Relaxed structures: amorphous La30Y28Zr23Sr19 oxide

A learned potential made each cell by melting and quenching, and DFT then relaxed it at 0 K.

A cell of the glass, with its volume free (La12O62Sr8Y12Zr9), relaxed in r2SCAN+rVV10:
103
Lattice="11.7185 0 0 0 11.7185 0 0 0 11.7185" pbc="T T T"
O 4.035 2.151 0
O 4.72 4.757 0.185
O 6.862 6.563 0.203
O 8.438 9.518 0.343
O 10.061 4.255 0.49
O 11.321 10.353 0.566
O 0.875 1.521 0.723
La 1.971 11.137 0.76
O 9.396 1.438 0.887
Zr 8.476 3.199 1.194
O 4.637 7.358 1.362
Y 5.308 1.228 1.606
Sr 2.891 4.125 1.717
Zr 5.857 5.535 1.708
Sr 8.507 7.458 1.724
Y 4.788 9.638 1.676
O 6.501 3.453 1.829
O 6.586 11.026 1.839
La 0.27 8.079 1.885
O 2.252 8.982 2.084
Sr 9.293 10.95 2.098
Sr 11.525 2.98 2.19
O 3.752 11.48 2.286
O 1.393 6.192 2.76
O 4.039 2.494 2.938
O 9.245 3.441 3.113
O 7.293 5.846 3.129
O 4.5 5.425 3.241
Y 3.256 7.29 3.194
O 10.998 9.533 3.496
O 7.886 8.816 3.57
O 10.027 6.952 3.735
O 0.45 1.361 3.843
O 4.738 8.988 3.851
O 6.8 1.318 4.031
Sr 3.013 0.906 4.338
La 6.706 10.768 4.345
La 5.588 3.381 4.362
Y 8.902 5.14 4.516
Sr 6.265 7.326 4.823
Zr 9.523 8.785 4.772
O 9.317 11.044 4.813
Y 11.651 11.317 4.798
Sr 8.925 1.806 5.114
Sr 0.482 6.346 5.1
O 2.602 7.51 5.331
O 1.869 10.866 5.652
O 7.55 3.733 5.789
O 4.991 11.094 5.817
Y 3.575 9.494 5.864
O 4.362 2.168 5.953
O 10.48 4.876 6.057
O 10.633 8.058 6.305
O 7.856 6.344 6.415
O 7.931 9.327 6.363
O 4.981 4.977 6.557
O 1.907 4.793 6.724
O 11.128 0.441 6.79
O 5.003 8.006 6.8
Y 3.407 6.481 7.057
La 5.784 0.823 7.408
O 8.222 1.109 7.421
Y 3.456 3.383 7.426
Zr 6.843 4.743 7.429
La 11.62 3.501 7.608
Y 9.779 6.499 7.582
La 9.374 10.862 7.579
La 1.465 11.59 7.956
O 1.726 2.249 8.083
Y 6.69 8.41 8.099
O 2.843 9.56 8.209
O 6.254 3.046 8.603
O 3.925 0.412 8.742
O 8.598 4.722 8.651
O 11.681 9.548 8.895
O 6.379 10.678 8.922
O 11.278 5.45 9.011
O 2.597 6.855 9.05
O 6.258 6.099 9.061
O 8.602 7.696 9.071
La 8.502 2.318 9.462
O 3.833 3.811 9.531
Zr 1.578 8.489 9.565
O 10.865 2.384 9.653
Zr 4.316 10.338 9.658
O 5.368 8.575 9.867
O 9.195 11.436 9.975
O 1.307 0.151 10.261
Zr 7.93 5.954 10.324
La 2.033 2.47 10.497
La 10.079 8.973 10.6
Zr 5.421 3.213 10.669
La 4.37 6.778 10.688
O 2.818 9.271 10.898
Zr 11.347 5.472 10.994
Y 10.982 0.66 11.096
O 7.503 4.036 11.062
O 0.424 7.466 11.112
Y 7.142 11.055 11.115
O 6.735 1.535 11.167
O 9.613 6.691 11.351
O 4.865 10.946 11.494
O 1.17 4.424 11.676

A cell of the glass, with its volume free (La12O58Sr7Y10Zr9), relaxed in r2SCAN+rVV10:
96
Lattice="11.5882 0 0 0 11.5882 0 0 0 11.5882" pbc="T T T"
O 7.852 0.375 0.064
Y 10.088 5.096 0.14
Y 0.396 0.909 0.192
O 2.545 1.584 0.167
O 5.039 11.499 0.202
O 0.161 6.603 0.344
O 5.866 8.495 0.307
La 5.535 5.093 0.355
Zr 6.788 10.352 0.593
O 10.881 10.491 0.576
Y 8.787 2.089 1.033
O 6.453 2.992 1.117
O 7.91 6.104 1.274
O 8.308 8.969 1.38
Sr 2.416 6.597 1.591
La 4.326 1.885 1.671
O 3.67 4.228 1.863
O 10.707 1.173 1.973
O 9.766 4.009 1.99
Sr 3.845 10.003 1.985
O 6.297 10.585 2.545
O 1.403 10.321 2.576
Zr 11.086 10.761 2.748
Sr 10.17 6.859 2.836
O 4.065 7.833 2.809
O 8.244 2.059 3.193
La 7.521 4.275 3.18
O 0.847 6.634 3.354
O 3.825 0.547 3.476
La 7.769 9.057 3.692
O 10.279 9.195 3.69
La 10.926 2.64 3.797
La 6.524 0.746 4.102
O 5.74 2.991 4.313
O 0.043 0.367 4.36
La 3.857 4.284 4.422
O 5.517 5.926 4.55
O 10.577 5.022 4.71
Zr 4.385 7.74 4.694
Y 2.073 11.063 4.693
O 1.517 3.804 4.897
O 8.732 7.253 4.864
O 8.229 10.904 4.936
Zr 0.921 5.756 5.049
O 2.876 6.492 5.413
O 6.152 8.446 5.402
O 7.748 4.528 5.456
O 3.517 9.457 5.512
O 9.794 2.557 5.74
Y 7.055 6.578 6.087
O 0.823 9.621 6.086
La 10.344 8.575 6.197
Zr 9.596 4.475 6.415
O 6.358 1.016 6.473
O 2.457 0.552 6.608
Y 6.35 3.236 6.573
O 0.348 6.853 6.647
La 8.985 0.579 6.722
O 4.189 3.745 6.792
Y 2.301 8.202 7.135
Sr 1.534 2.823 7.193
Y 4.422 11.394 7.176
O 8.86 6.217 7.523
O 6.26 5.227 7.784
O 10.949 4.117 7.865
O 9.995 10.297 7.891
O 8.322 3.521 7.96
La 0.738 10.99 7.982
O 11.173 1.422 8.149
O 3.926 6.949 8.067
Zr 4.173 4.972 8.443
O 3.465 9.909 8.518
O 2.237 4.56 8.735
O 8.463 1.063 8.929
O 0.923 8.449 8.92
O 4.505 0.901 8.964
Sr 0.186 6.037 9.008
Zr 7.897 5.325 9.105
Zr 10.017 2.711 9.224
O 4.94 3.893 10.04
Sr 6.409 1.833 10.099
La 4.421 8.092 10.072
Y 9.305 11.059 10.112
O 6.532 6.46 10.217
O 1.117 11.177 10.234
O 9.21 6.581 10.272
O 7.822 9.5 10.417
Y 3.338 11.381 10.379
O 8.533 3.853 10.547
O 11.393 3.789 10.561
O 10.169 1.453 10.868
Sr 2.251 3.963 11.025
O 3.592 6.159 11.04
La 0.686 8.888 11.161
Zr 7.813 7.652 11.448
O 2.916 9.289 11.46

A cell of the glass, with its volume free (La11O58Sr7Y11Zr9), relaxed in r2SCAN+rVV10:
96
Lattice="11.3364 0 0 0 11.3364 0 0 0 11.3364" pbc="T T T"
O 11.13 3.709 0.013
O 5.771 3.353 0.134
O 0.939 6.188 0.496
O 2.419 0.542 0.554
Y 0.417 1.652 0.646
Y 7.403 2.054 0.705
O 11.3 10.649 1.038
Y 6.277 5.286 1.115
O 9.593 5.49 1.244
Sr 10.937 8.024 1.418
O 8.556 9.08 1.386
Sr 3.075 6.472 1.539
Y 2.745 9.896 1.457
Zr 9.362 10.98 1.498
O 9.739 1.673 1.595
Y 6.134 9.989 1.622
La 3.658 2.271 1.819
Zr 0.172 4.781 1.771
O 4.411 8.574 1.781
O 1.395 3.149 2.011
O 7.379 0.526 2.37
O 7.556 3.724 2.431
O 4.497 4.654 2.395
O 4.508 0.007 2.517
O 7.03 6.417 2.937
O 1.452 8.771 2.887
Zr 8.728 5.351 3.248
O 1.368 5.762 3.191
O 9.818 10.879 3.453
O 10.361 4.048 3.569
O 10.124 6.872 3.557
O 6.44 9.712 3.832
O 2.541 1.642 3.914
La 9.037 1.837 3.947
La 0.768 10.991 4.023
Sr 8.672 8.792 4.055
Zr 5.838 0.327 4.164
Sr 4.843 8.074 4.154
Y 5.465 4.404 4.265
La 1.314 3.529 4.495
Zr 0.806 7.361 4.532
O 5.423 2.276 4.703
O 11.075 1.571 5.014
O 7.513 0.673 5.347
O 7.974 4.787 5.28
O 11.017 8.868 5.333
O 3.513 4.042 5.353
O 2.647 7.859 5.358
O 5.376 6.207 5.499
O 4.67 11.061 5.742
O 0.741 5.829 5.925
Y 3.507 1.757 6.022
O 1.803 11.243 5.951
O 7.661 8.133 6.134
Zr 7.151 6.214 6.599
La 10.238 4.64 6.741
La 3.205 5.952 6.709
Sr 6.699 10.164 6.83
Sr 6.83 2.532 7.003
O 1.414 2.884 6.987
Y 0.329 0.991 7.117
La 2.901 9.59 7.194
O 9.019 6.301 7.504
La 9.967 8.576 7.54
O 9.631 2.484 7.565
O 6.3 4.881 7.839
O 4.508 2.334 8.003
O 4.219 7.688 8.002
O 10.182 10.952 8.123
O 0.982 8.481 8.169
O 2.13 0.121 8.532
O 7.364 0.707 8.476
O 7.955 9.165 8.912
O 4.994 10.249 8.925
O 2.54 5.436 8.966
Zr 9.288 1.236 9.134
O 10.862 5.185 9.13
La 1.276 3.507 9.295
La 4.78 4.369 9.58
Y 1.034 6.951 9.737
La 3.836 0.914 9.789
O 11.252 1.42 9.828
Sr 0.553 10.269 9.948
Zr 6.788 10.64 9.852
Y 4.485 8.141 10.079
O 8.596 2.946 10.286
O 10.442 8.054 10.284
Zr 9.476 4.704 10.573
O 2.998 2.979 10.69
O 7.777 5.845 10.719
Y 8.297 7.951 10.708
O 8.537 0.136 10.887
O 2.439 8.651 10.904
O 6.34 8.934 11.02
O 4.775 6.207 11.068
O 5.82 0.38 11.304

A cell of the glass, with its volume free (La13O62Sr8Y11Zr9), relaxed in r2SCAN+rVV10:
103
Lattice="11.7985 0 0 0 11.7985 0 0 0 11.7985" pbc="T T T"
Sr 2.666 8.246 0.028
O 1.794 5.643 0.144
La 11.356 6.544 0.229
La 0.168 10.806 0.205
La 11.607 2.974 0.358
O 5.802 5.64 0.405
O 4.462 0.629 0.703
O 7.638 0.697 0.717
Zr 3.806 5.291 0.655
Sr 8.153 5.062 0.894
Y 8.485 8.581 0.883
O 10.721 0.791 1.387
O 10.456 4.641 1.434
O 10.201 9.737 1.357
O 1.908 1.912 1.463
O 1.589 9.755 1.462
La 5.979 2.114 1.89
O 3.583 6.855 1.982
O 4.286 3.989 2.096
O 7.173 9.878 2.118
O 0.214 7.052 2.453
Sr 3.102 11.256 2.496
O 8.175 7.123 2.572
La 8.742 11.781 2.668
O 7.336 3.922 2.81
Sr 5.69 5.847 3.227
O 4.264 1.351 3.299
La 0.051 1.493 3.335
Sr 11.578 9.245 3.324
Y 2.971 3.072 3.468
Sr 10.404 5.696 3.617
Y 2.055 6.62 3.559
O 0.843 3.649 3.81
O 1.032 11.253 3.84
O 6.933 1.305 3.948
Y 7.577 8.802 3.987
O 9.734 1.642 4.279
O 9.363 10.129 4.363
O 3.287 5.095 4.653
O 5.814 7.763 4.741
La 7.913 3.244 4.854
O 2.718 8.184 4.981
Y 5.134 0.607 5.139
O 3.475 10.852 5.226
O 0.446 6.335 5.343
O 6.178 10.35 5.334
O 6.122 4.679 5.418
O 9.41 7.376 5.461
O 3.678 2.52 5.614
O 0.575 1.274 5.709
Zr 4.521 8.985 5.708
Zr 1.529 11.275 5.843
O 10.124 4.441 5.932
La 0.772 3.783 6.159
Zr 4.324 4.223 6.301
Y 9.77 9.421 6.42
La 10.012 1.201 6.54
O 0.178 9.94 6.538
Sr 6.895 6.622 6.724
Zr 10.441 6.246 6.843
Y 2.083 6.895 6.764
O 4.356 7.21 7.029
O 5.513 0.72 7.289
O 2.677 4.795 7.389
O 7.858 8.768 7.385
O 9.073 11.221 7.442
O 8.094 2.309 7.46
Y 6.916 10.718 7.517
O 4.83 9.724 7.677
O 1.987 11.75 7.806
O 11.402 2.616 7.886
O 0.292 5.761 7.916
O 5.393 3.757 8.032
O 8.88 5.894 8.157
O 10.561 8.168 8.184
O 2.197 8.425 8.389
Zr 6.348 2.003 8.686
Zr 0.355 9.225 8.83
Y 3.793 11.394 8.921
Zr 4.425 8.046 8.979
La 9.636 3.765 9.073
Y 0.607 1.101 9.189
O 6.302 7.236 9.168
Y 8.507 7.874 9.368
O 6.957 0.134 9.466
O 11.359 10.944 9.573
La 1.774 4.843 9.683
O 4.537 1.435 9.785
La 5.803 5.048 9.964
O 7.414 3.27 10.079
O 3.755 6.508 10.185
O 4.262 9.57 10.333
O 10.502 1.808 10.366
O 1.494 2.666 10.411
O 11.267 4.687 10.515
O 2.182 0.106 10.604
La 8.949 0.121 10.588
O 0.46 8.554 10.71
O 8.123 9.606 10.735
O 3.879 3.764 11.06
O 9.049 6.902 11.306
Zr 3.186 1.751 11.387
Sr 6.007 10.804 11.649

A cell of the glass, with its volume free (La11O58Sr7Y11Zr9), relaxed in r2SCAN+rVV10:
96
Lattice="11.3757 0 0 0 11.3757 0 0 0 11.3757" pbc="T T T"
La 0.591 9.545 0.033
Y 6.298 0.87 0.23
O 8.354 5.095 0.257
Zr 1.945 6.112 0.276
O 1.904 4.017 0.397
Zr 6.891 6.535 0.39
O 0.448 0.518 0.626
O 0.129 6.736 0.705
O 8.205 11.084 0.824
O 6.691 2.815 0.941
O 5.378 8.098 1.081
O 8.191 8.084 1.065
O 9.934 2.691 1.157
La 4.591 3.797 1.427
O 5.251 10.973 1.687
O 3.207 6.146 1.823
O 2.505 9.213 1.808
O 6.433 5.453 2.103
La 1.084 2.418 2.202
Y 8.205 3.743 2.164
O 10.954 9.413 2.174
Y 6.967 9.582 2.301
Y 9.992 7.37 2.42
Sr 9.789 0.177 2.717
Zr 4.027 7.875 2.683
O 3.27 2.654 3.056
O 9.16 5.471 3.207
O 0.902 0.2 3.547
Zr 1.117 9.477 3.555
O 0.571 3.953 3.71
Sr 4.056 0.174 3.807
O 8.438 8.309 3.778
O 5.601 8.75 3.803
O 7.626 11.149 3.795
O 9.151 2.316 3.871
O 0.319 7.523 3.99
O 4.419 6.436 4.142
La 7.006 6.422 4.125
O 6.584 3.214 4.28
O 2.987 8.948 4.279
Sr 2.732 4.758 4.415
Zr 7.482 1.538 4.847
Y 10.118 4.202 4.82
O 0.391 9.696 5.527
Y 0.329 0.658 5.638
O 5.644 0.788 5.734
La 7.901 9.544 5.664
O 7.993 5.076 5.781
La 4.23 7.822 5.911
Zr 0.143 7.605 6.005
O 2.506 0.392 6.073
O 9.482 0.069 6.2
O 4.397 4.099 6.177
O 11.087 2.734 6.276
O 10.627 5.784 6.328
O 6.621 7.689 6.355
Zr 6.393 3.909 6.483
O 1.883 6.706 6.633
O 7.761 2.356 6.705
Y 3.85 1.97 6.823
O 9.653 8.166 6.769
Y 8.61 6.227 7.519
Sr 0.607 4.431 7.805
O 0.394 0.238 7.867
La 9.723 1.979 7.913
O 3.52 9.113 7.889
Y 10.246 9.973 7.902
Zr 2.288 10.707 7.913
O 6.62 5.212 8.047
O 4.1 6.679 8.139
O 0.742 8.711 8.148
Sr 6.352 0.445 8.213
O 5.596 2.793 8.175
O 2.532 3.055 8.243
O 7.954 9.871 8.209
O 3.774 0.541 8.465
Zr 2.298 7.476 8.633
Sr 5.917 8.148 8.616
O 9.403 4.491 8.728
La 4.18 4.601 8.9
O 1.731 5.705 9.548
O 7.999 1.525 9.829
O 11.123 2.429 9.777
La 7.351 3.826 9.88
O 7.62 7.315 9.918
O 2.121 10.695 10.04
O 10.128 10.265 10.113
La 2.118 1.75 10.179
O 6.049 10.31 10.267
Y 8.134 9.466 10.504
O 2.581 7.904 10.666
O 5.478 5.226 10.839
Sr 10.598 4.542 10.966
Y 9.921 1.079 11.08
O 4.224 1.906 11.271
La 4.022 9.88 11.297

A cell of the glass, with its volume free (La11O59Sr8Y11Zr9), relaxed in r2SCAN+rVV10:
98
Lattice="11.4696 0 0 0 11.4696 0 0 0 11.4696" pbc="T T T"
La 11.135 8.032 0.085
Sr 7.53 6.514 0.205
O 2.009 6.901 0.244
O 2.029 2.865 0.261
O 4.416 11.015 1.103
O 5.071 7.637 1.216
O 7.049 1.81 1.316
O 11.051 4.497 1.347
La 11.444 0.243 1.431
O 9.622 7.064 1.535
O 6.887 9.671 1.762
O 3.723 4.875 1.903
Zr 3.09 7.027 1.95
O 9.173 0.285 2.073
La 5.856 3.652 2.113
La 1.539 3.675 2.29
Y 8.977 9.402 2.319
O 11.155 9.541 2.258
Y 6.03 0.229 2.394
O 2.494 8.803 2.522
Zr 9.862 5.359 2.701
O 8.21 4.251 2.832
O 4.54 1.786 2.911
Zr 5.925 8.233 3.016
O 1.181 1.505 3.118
Sr 2.945 11.134 3.173
O 1.724 6.122 3.255
O 7.669 7.407 3.285
La 8.833 1.945 3.738
O 4.386 7.075 3.773
La 0.692 8.317 3.946
O 5.155 9.977 3.884
O 10.862 3.814 4.163
O 10.382 6.665 4.204
O 6.858 0.73 4.497
O 5.559 3.989 4.52
O 8.424 9.837 4.577
La 3.511 5.106 4.705
O 10.391 0.779 4.877
O 2.141 9.927 5.184
Sr 4.835 1.784 5.302
Y 0.573 2.087 5.309
Y 8.615 7.666 5.427
Zr 6.619 10.353 5.498
O 6.326 8.284 5.639
La 3.868 8.426 5.636
Y 11.333 5.404 5.745
O 2.546 1.236 5.94
O 10.535 8.799 5.918
O 1.738 4.116 5.985
O 1.465 7.121 5.962
La 7.13 4.246 6.202
O 9.104 5.582 6.323
Y 9.757 10.848 6.334
O 8.58 2.418 6.461
O 4.659 10.799 6.544
O 4.191 6.169 6.597
Zr 2.526 10.985 6.973
O 7.564 10.536 7.211
O 0.448 10.651 7.209
Zr 0.43 8.511 7.38
O 5.661 2.918 7.5
O 11.412 2.06 7.619
O 8.486 7.827 7.719
O 2.475 8.807 7.75
Y 2.422 6.173 7.906
O 11.33 6.487 7.885
Sr 2.712 2.75 7.964
Zr 9.495 2.191 8.198
Sr 5.92 7.301 8.186
Zr 9.314 6.057 8.43
O 9.57 0.079 8.548
O 7.163 5.199 8.473
Sr 5.971 0.345 8.557
O 2.293 0.525 8.757
O 9.725 4.084 8.918
O 1.979 4.564 9.228
O 0.018 9.033 9.315
O 3.851 6.723 9.432
Y 0.174 11.403 9.376
Zr 6.321 3.54 9.454
Y 8.583 9.36 9.453
O 7.719 2.141 9.586
O 4.388 10.435 9.831
O 4.494 2.696 9.917
O 9.488 6.987 10.196
O 6.878 8.168 10.156
Sr 2.657 8.859 10.171
O 7.176 10.88 10.387
Sr 0.03 3.757 10.533
O 10.59 1.423 10.827
La 3.556 4.903 10.901
La 3.323 0.85 11.026
O 6.054 4.593 11.205
Y 5.688 9.563 11.314
O 1.375 10.875 11.259
Y 8.483 0.787 11.351
O 9.611 9.901 11.421
